Relaxed structures: I41/amd Sn(110) on P21212 Pd7Se4(010)

11 cells of Sn(110) on 4 of Pd7Se4(010), with [1-1-5] along [101]; the film is strained by +5.0% and −2.1% in the plane and −1.0% along its normal. The learned potential PET-MAD placed the film on the substrate, for up to three pairs of terminations. DFT then relaxed up to 6 Å on each side of the interface, with the rest of the substrate held and the rest of the film rigid, and the same atoms of each slab alone.

The interface (Pd84Se48Sn66), relaxed in r2SCAN+rVV10:
198
Lattice="5.3149 6.9878 0 -15.9448 6.9878 0 0 0 40.32" pbc="T T F"
Se -4.242 2.273 7.139
Se 1.073 2.273 7.139
Se -9.557 9.261 7.139
Se -4.242 9.261 7.139
Pd -7.952 4.08 7.487
Pd -2.638 4.08 7.487
Pd 2.677 4.08 7.487
Pd -7.952 11.068 7.487
Se -11.602 5.826 7.744
Se -6.287 5.826 7.744
Se -0.972 5.826 7.744
Se 4.343 5.826 7.744
Pd -13.288 7.596 7.879
Pd -7.973 7.596 7.879
Pd -2.658 7.596 7.879
Pd 2.657 7.596 7.879
Pd -0.751 2.535 8.701
Pd -11.381 9.523 8.701
Pd -6.066 9.523 8.701
Pd -0.751 9.523 8.701
Pd -9.896 4.812 9.198
Pd -4.581 4.812 9.198
Pd 0.734 4.812 9.198
Pd -9.896 11.8 9.198
Se -7.937 3.479 10.006
Se -2.622 3.479 10.006
Se -13.252 10.467 10.006
Se -7.937 10.467 10.006
Se -14.224 6.947 10.058
Se -8.909 6.947 10.058
Se -3.594 6.947 10.058
Se 1.721 6.947 10.058
Pd -11.583 6.966 10.069
Pd -6.268 6.966 10.069
Pd -0.953 6.966 10.069
Pd 4.362 6.966 10.069
Pd -4.495 2.156 10.912
Pd 0.82 2.156 10.912
Pd -9.81 9.143 10.912
Pd -4.495 9.143 10.912
Pd -6.178 4.384 11.402
Pd -0.863 4.384 11.402
Pd -11.492 11.372 11.402
Pd -6.178 11.372 11.402
Se -0.977 1.223 12.304
Se -11.607 8.21 12.304
Se -6.292 8.21 12.304
Se -0.977 8.21 12.304
Pd -13.253 6.382 12.365
Pd -7.938 6.382 12.365
Pd -2.623 6.382 12.365
Pd 2.692 6.382 12.365
Pd -2.692 2.888 12.859
Se -9.652 4.716 12.919
Se -4.338 4.716 12.919
Se 0.977 4.716 12.919
Pd -13.322 9.876 12.859
Pd -8.007 9.876 12.859
Pd -2.692 9.876 12.859
Se -9.652 11.704 12.919
Pd -15.083 7.872 13.821
Pd -9.768 7.872 13.821
Pd -4.454 7.872 13.821
Pd 0.861 7.872 13.821
Pd -11.422 5.668 14.333
Pd -6.107 5.668 14.333
Pd -0.792 5.668 14.333
Pd -11.422 12.655 14.333
Se -7.065 3.494 15.186
Pd -4.376 3.494 15.186
Se -1.75 3.494 15.186
Pd 0.939 3.494 15.186
Se -13.29 6.988 15.186
Se -7.975 6.988 15.186
Se -2.66 6.988 15.186
Se 2.655 6.988 15.186
Se -12.38 10.482 15.186
Pd -9.691 10.482 15.186
Se -7.065 10.482 15.186
Pd -4.376 10.482 15.186
Pd -0.792 1.32 16.04
Pd -11.422 8.308 16.04
Pd -6.107 8.308 16.04
Pd -0.792 8.308 16.04
Pd -4.443 6.1 16.519
Pd 0.887 6.104 16.545
Pd -9.799 13.041 16.508
Pd -9.763 6.087 16.568
Se -4.264 2.276 17.4
Se 0.9 2.311 17.48
Pd -2.671 4.137 17.514
Pd 2.583 4.095 17.486
Se -9.735 9.218 17.513
Se -4.346 9.23 17.478
Pd -7.995 4.069 17.558
Pd -8.094 11.038 17.581
Pd -13.332 7.593 17.901
Se -11.668 5.717 18.009
Se 4.29 5.715 17.993
Se -6.3 5.793 17.974
Pd -2.575 7.575 18.004
Pd 2.781 7.637 17.966
Se -0.903 5.748 18.082
Pd -7.939 7.593 18.054
Pd -0.74 9.562 18.942
Pd -11.662 9.579 18.983
Pd -6.192 9.613 19.031
Pd -0.886 2.755 19.074
Pd -4.541 4.911 19.443
Pd -9.944 4.84 19.598
Pd 0.909 4.783 19.569
Pd -10.161 11.784 19.642
Se -14.465 7.079 20.136
Se -7.857 3.579 20.16
Se 1.869 7.08 20.182
Se -8.149 10.448 20.24
Pd -11.902 6.84 20.256
Pd -0.718 7.018 20.348
Se -3.476 7.156 20.322
Se -2.606 3.821 20.498
Se -8.721 6.866 20.484
Pd -6.182 7.096 20.493
Se -13.327 10.273 20.612
Pd -10.032 8.86 21.017
Pd -4.459 2.314 21.22
Pd 4.242 6.673 21.264
Pd -4.412 9.426 21.342
Pd 0.483 2.132 21.449
Sn -5.864 4.73 21.77
Pd -6.647 11.546 21.989
Sn 0.101 4.686 22.142
Pd -11.473 10.809 22.274
Pd -2.296 5.79 22.413
Sn -6.728 8.846 22.441
Sn -1.984 1.898 22.483
Sn -9.343 12.471 22.456
Sn -9.387 4.934 22.59
Sn -11.95 7.728 22.669
Sn -0.629 7.913 22.886
Sn 2.765 5.625 23.195
Pd -2.161 10.087 23.253
Sn -3.82 7.783 23.361
Sn -9.457 9.303 23.554
Sn -14.732 8.21 23.951
Sn -11.81 5.283 24.615
Sn -12.547 10.107 24.913
Sn -5.468 3.839 25.002
Sn -2.632 5.057 24.95
Sn -9.224 6.771 25.146
Sn 0.635 6.679 25.234
Sn -1.602 0.852 25.263
Sn -6.288 8.042 25.327
Sn -9.341 11.599 25.53
Sn -3.153 9.654 25.671
Sn -1.316 3.267 27.027
Sn 1.523 4.372 26.977
Sn -1.748 7.48 27.041
Sn -11.117 8.29 26.988
Sn -4.205 1.977 27.073
Sn -7.502 5.126 27.12
Sn -4.642 6.305 27.09
Sn -13.875 7.104 27.057
Sn -5.465 10.781 27.096
Sn -8.195 9.454 27.218
Sn -11.626 12.659 27.155
Sn -1.093 0.955 29.17
Sn -4.476 4.132 29.17
Sn -1.577 5.402 29.17
Sn -10.757 6.037 29.17
Sn 1.323 6.673 29.17
Sn -7.858 7.308 29.17
Sn -4.959 8.578 29.17
Sn -14.139 9.214 29.17
Sn -2.06 9.849 29.17
Sn -11.24 10.484 29.17
Sn -8.341 11.755 29.17
Sn -2.793 2.537 31.232
Sn 0.106 3.808 31.232
Sn -9.074 4.443 31.232
Sn 3.005 5.078 31.232
Sn -6.175 5.714 31.232
Sn -3.276 6.984 31.232
Sn -12.456 7.619 31.232
Sn -0.377 8.255 31.232
Sn -9.557 8.89 31.232
Sn -6.658 10.16 31.232
Sn -10.04 13.337 31.232
Sn 0.357 1.582 33.193
Sn -5.924 3.487 33.193
Sn -3.025 4.758 33.193
Sn -12.206 5.393 33.193
Sn -0.126 6.028 33.193
Sn -9.307 6.664 33.193
Sn 2.773 7.299 33.193
Sn -6.407 7.934 33.193
Sn -3.508 9.205 33.193
Sn -12.689 9.84 33.193
Sn -9.79 11.11 33.193

The strained slab of I41/amd Sn(110) alone (Sn66), relaxed in r2SCAN+rVV10:
66
Lattice="5.3149 6.9878 0 -15.9448 6.9878 0 0 0 24" pbc="T T F"
Sn 0.392 5.018 6.553
Sn -6.202 8.085 6.66
Sn -0.453 7.885 6.77
Sn -9.823 12.886 6.774
Sn -12.195 7.351 7.058
Sn -3.328 7.532 7.249
Sn -9.638 8.952 7.228
Sn 3.207 5.249 7.402
Sn -4.66 10.752 7.355
Sn -7.342 5.278 7.523
Sn -1.038 3.138 8.558
Sn -5.414 3.12 8.767
Sn -14.751 8.043 8.81
Sn -3.272 5.159 8.969
Sn -12.306 9.812 9.078
Sn -11.868 5.334 9.236
Sn -9.189 6.879 9.323
Sn -9.412 11.235 9.253
Sn 0.192 6.187 9.375
Sn 3.073 7.404 9.394
Sn -2.951 9.473 9.518
Sn -6.109 8.106 9.614
Sn -4.154 1.834 11.327
Sn -11.317 12.62 11.312
Sn 1.778 4.385 11.364
Sn -7.519 5.041 11.355
Sn -4.619 6.211 11.363
Sn -13.78 6.903 11.398
Sn -1.711 7.461 11.405
Sn -11.002 8.166 11.444
Sn -8.152 9.398 11.375
Sn -5.144 10.664 11.36
Sn -1.129 3.125 11.506
Sn -0.927 0.868 13.437
Sn -4.309 4.044 13.437
Sn -1.41 5.314 13.437
Sn -10.59 5.95 13.437
Sn 1.489 6.585 13.437
Sn -7.691 7.22 13.437
Sn -4.792 8.491 13.437
Sn -13.972 9.126 13.437
Sn -1.893 9.761 13.437
Sn -11.073 10.396 13.437
Sn -8.174 11.667 13.437
Sn -2.626 2.45 15.499
Sn 0.273 3.72 15.499
Sn -8.907 4.356 15.499
Sn 3.172 4.991 15.499
Sn -6.008 5.626 15.499
Sn -3.109 6.896 15.499
Sn -12.289 7.532 15.499
Sn -0.21 8.167 15.499
Sn -9.39 8.802 15.499
Sn -6.491 10.073 15.499
Sn -9.873 13.249 15.499
Sn 0.524 1.494 17.46
Sn -5.757 3.4 17.46
Sn -2.858 4.67 17.46
Sn -12.039 5.306 17.46
Sn 0.041 5.941 17.46
Sn -9.14 6.576 17.46
Sn 2.94 7.211 17.46
Sn -6.24 7.847 17.46
Sn -3.341 9.117 17.46
Sn -12.522 9.752 17.46
Sn -9.623 11.023 17.46

The interface (Pd84Se48Sn66), relaxed in r2SCAN+rVV10:
198
Lattice="5.3149 6.9878 0 -15.9448 6.9878 0 0 0 40.32" pbc="T T F"
Pd 0.593 1.115 7.061
Pd -10.037 8.103 7.061
Pd -4.722 8.103 7.061
Pd 0.593 8.103 7.061
Pd -11.416 5.773 7.511
Pd -6.101 5.773 7.511
Pd -0.786 5.773 7.511
Pd -11.416 12.761 7.511
Se -13.387 7.109 7.882
Se -8.072 7.109 7.882
Se -2.757 7.109 7.882
Se 2.558 7.109 7.882
Se -7.178 3.689 8.137
Se -1.863 3.689 8.137
Se -12.492 10.677 8.137
Se -7.177 10.677 8.137
Pd -4.556 3.623 8.333
Pd 0.759 3.623 8.333
Pd -9.871 10.611 8.333
Pd -4.556 10.61 8.333
Pd -1.075 1.47 9.085
Pd -11.704 8.457 9.085
Pd -6.389 8.457 9.085
Pd -1.075 8.457 9.085
Pd -9.697 6.243 9.488
Pd -4.382 6.243 9.488
Pd 0.932 6.243 9.488
Pd -9.697 13.231 9.488
Se -4.375 2.231 10.429
Se 0.94 2.231 10.429
Se -9.689 9.219 10.429
Se -4.375 9.219 10.429
Pd -7.97 4.105 10.477
Pd -2.655 4.105 10.477
Pd 2.66 4.105 10.477
Pd -7.97 11.093 10.477
Se -11.56 5.811 11.023
Se -6.245 5.811 11.023
Se -0.93 5.811 11.023
Se 4.385 5.811 11.023
Pd -13.278 7.606 11.082
Pd -7.964 7.606 11.082
Pd -2.649 7.606 11.082
Pd 2.666 7.606 11.082
Pd -0.851 2.591 11.97
Pd -11.48 9.578 11.97
Pd -6.166 9.578 11.97
Pd -0.851 9.578 11.97
Pd -9.838 4.814 12.451
Pd -4.523 4.814 12.451
Pd 0.792 4.814 12.451
Pd -9.838 11.802 12.451
Se -7.97 3.494 13.305
Se -2.655 3.494 13.305
Se -14.195 6.988 13.305
Pd -11.569 6.988 13.305
Se -8.88 6.988 13.305
Pd -6.254 6.988 13.305
Se -3.565 6.988 13.305
Pd -0.939 6.988 13.305
Se 1.75 6.988 13.305
Pd 4.376 6.988 13.305
Se -13.284 10.482 13.305
Se -7.969 10.482 13.305
Pd -4.523 2.174 14.158
Pd 0.792 2.174 14.158
Pd -9.838 9.162 14.158
Pd -4.523 9.162 14.158
Pd -6.176 4.378 14.67
Pd -0.861 4.378 14.67
Pd -11.491 11.366 14.67
Pd -6.176 11.366 14.67
Se -0.977 1.223 15.572
Pd -13.253 6.382 15.633
Pd -7.938 6.382 15.633
Pd -2.623 6.382 15.633
Pd 2.692 6.382 15.633
Se -11.607 8.21 15.572
Se -6.292 8.21 15.572
Se -0.977 8.21 15.572
Pd -2.692 2.888 16.126
Pd -13.322 9.876 16.126
Pd -8.007 9.876 16.126
Pd -2.692 9.876 16.126
Se -9.652 4.716 16.187
Se -4.338 4.716 16.187
Se 0.977 4.716 16.187
Se -9.652 11.704 16.187
Pd -15.072 7.892 17.031
Pd -9.719 7.833 17.086
Pd 0.838 7.847 17.135
Pd -4.485 7.901 17.101
Pd -11.39 5.661 17.603
Pd -6.103 5.66 17.612
Pd -0.819 5.659 17.584
Pd -11.411 12.652 17.594
Se -13.258 7.037 18.331
Se -7.017 3.446 18.384
Se -1.76 3.467 18.411
Pd 0.95 3.512 18.439
Se -2.672 7.052 18.388
Se -12.336 10.445 18.413
Se -7.055 10.449 18.399
Pd -9.703 10.482 18.441
Pd -4.34 3.444 18.474
Se -7.959 6.935 18.536
Se 2.641 6.916 18.478
Pd -4.402 10.493 18.469
Pd -0.731 1.309 19.234
Pd -11.372 8.265 19.235
Pd -0.849 8.318 19.431
Pd -6.157 8.293 19.46
Pd -4.377 6.026 19.742
Pd -9.666 13.136 19.733
Pd 0.753 5.989 19.834
Pd -9.758 6.041 19.934
Se -4.139 2.105 20.725
Se -9.691 9.276 20.74
Se 0.694 2.614 20.786
Se -4.804 9.801 20.842
Pd -8.05 11.125 20.754
Pd -7.882 3.832 20.85
Pd -2.651 4.128 20.888
Pd 2.686 4.101 20.852
Pd 2.852 7.309 21.118
Pd -13.373 8.015 21.133
Se -11.871 6.024 21.227
Se -1.308 6.194 21.224
Pd -3.161 7.962 21.213
Se -11.33 12.565 21.33
Se -5.854 5.149 21.415
Pd -7.6 8.437 21.993
Sn -8.53 5.993 22.351
Sn 1.297 5.642 22.632
Sn -11.724 9.714 22.653
Sn -5.262 7.541 22.86
Sn -4.543 3.403 23.079
Sn -2.101 9.301 23.185
Sn -8.744 11.061 23.285
Sn -1.575 4.36 23.381
Sn 4.036 7.308 23.464
Sn -14.511 8.242 23.462
Sn -11.205 5.376 23.742
Sn -7.988 8.573 24.694
Sn -2.054 6.808 25.045
Sn 0.794 7.89 25.014
Sn -7.778 4.499 25.123
Sn 1.42 3.651 25.153
Sn -4.918 5.626 25.211
Sn -10.895 7.89 25.219
Sn -5.243 9.862 25.203
Sn -11.765 11.91 25.174
Sn -13.828 6.185 25.376
Sn -1.75 2.29 25.608
Sn -6.095 2.712 27.049
Sn -0.323 5.277 27.136
Sn -9.862 10.427 27.141
Sn -9.46 5.952 27.159
Sn 2.559 6.533 27.194
Sn -6.566 7.228 27.162
Sn -3.573 8.38 27.222
Sn -12.851 9.086 27.211
Sn -6.892 11.551 27.229
Sn 0.281 0.825 27.265
Sn -3.344 4.069 27.283
Sn -2.926 1.784 29.253
Sn -0.027 3.054 29.253
Sn 2.872 4.324 29.253
Sn -6.308 4.96 29.253
Sn -3.409 6.23 29.253
Sn -12.59 6.865 29.253
Sn -0.51 7.501 29.253
Sn -9.691 8.136 29.253
Sn -6.792 9.406 29.253
Sn -3.893 10.677 29.253
Sn -10.174 12.583 29.253
Sn -4.625 3.365 31.315
Sn -1.726 4.636 31.315
Sn -10.907 5.271 31.315
Sn 1.173 5.906 31.315
Sn -8.008 6.542 31.315
Sn 4.072 7.177 31.315
Sn -5.109 7.812 31.315
Sn -14.289 8.447 31.315
Sn -2.21 9.083 31.315
Sn -11.39 9.718 31.315
Sn -8.491 10.989 31.315
Sn -1.476 2.41 33.276
Sn 1.423 3.68 33.276
Sn -7.757 4.316 33.276
Sn -4.858 5.586 33.276
Sn -14.038 6.221 33.276
Sn -1.959 6.857 33.276
Sn -11.139 7.492 33.276
Sn 0.94 8.127 33.276
Sn -8.24 8.762 33.276
Sn -5.341 10.033 33.276
Sn -11.622 11.939 33.276
